Relaxed point defects in Sc2CoGa (Fm-3m)

Each is one defect in a periodic cell, named by the atoms that it adds and removes. Nearby atoms may have rearranged, and its site needn't be the most stable one. Unless it was free, the lattice is the bulk crystal's, which may come from another functional.

One Co vacancy (Co13Ga14Sc28, net moment 1.3 μB), relaxed in r2SCAN:
55
Lattice="0 3.2667 -9.8 -3.2667 -9.8 0 -9.8 0 3.2667" pbc="T T T"
Sc -4.895 -4.912 -8.166
Sc -4.911 -1.627 -8.157
Sc -1.624 -1.623 -8.16
Sc -4.89 1.627 -8.176
Sc -1.625 1.641 -8.175
Co -3.266 -3.278 -6.552
Ga -9.792 -0.029 -6.556
Ga -9.771 -6.556 -6.526
Co -6.555 -6.532 -6.536
Ga -3.244 -6.526 -6.504
Ga -6.528 -3.277 -6.535
Co -9.803 -3.245 -6.532
Co -6.544 0.019 -6.534
Ga -3.259 0.008 -6.541
Sc -11.432 -4.905 -4.912
Sc -8.157 -4.899 -4.893
Sc -4.901 -4.893 -4.89
Sc -8.159 -1.643 -4.899
Sc -4.895 -1.628 -4.905
Sc -1.643 -1.644 -4.906
Sc -8.179 1.632 -4.905
Sc -4.894 1.624 -4.889
Sc -1.64 1.643 -4.91
Co -9.819 -6.534 -3.278
Ga -6.523 -6.535 -3.261
Co -3.268 -6.536 -3.289
Ga -9.801 -3.272 -3.277
Co -6.533 -3.267 -3.267
Ga -3.265 -3.261 -3.256
Ga -6.544 0.001 -3.272
Co -3.248 0.001 -3.256
Co -9.798 0.003 -3.245
Sc -11.427 -8.176 -1.623
Sc -8.173 -8.157 -1.644
Sc -4.888 -8.166 -1.628
Sc -11.424 -4.889 -1.627
Sc -8.172 -4.905 -1.628
Sc -4.907 -4.89 -1.634
Sc -8.166 -1.641 -1.643
Sc -4.91 -1.634 -1.641
Sc -1.634 -1.628 -1.621
Co -6.522 -6.552 0.001
Ga -9.808 -6.541 0.008
Ga -3.274 -6.504 0.022
Co -9.801 -3.256 0.019
Ga -6.539 -3.256 0.001
Co -3.264 -3.289 -0.002
Ga -9.822 -0.008 -0.029
Co -6.511 -0.002 0.003
Ga -3.296 0.022 -0.008
Sc -11.441 -8.175 1.641
Sc -8.177 -8.16 1.643
Sc -11.442 -4.91 1.627
Sc -8.156 -4.906 1.624
Sc -8.172 -1.621 1.632
